Relaxed crystal structures

VCo5 (Cmmm), relaxed in r2SCAN:
{"group": "Cmmm", "cell": {"a": 3.508, "b": 10.745, "c": 3.515}, "sites": [["V", "2a", 0, 0, 0], ["Co", "2c", 0.5, 0, 0.5], ["Co", "4i", 0, 0.3319, 0], ["Co", "4j", 0, 0.1697, 0.5]]}
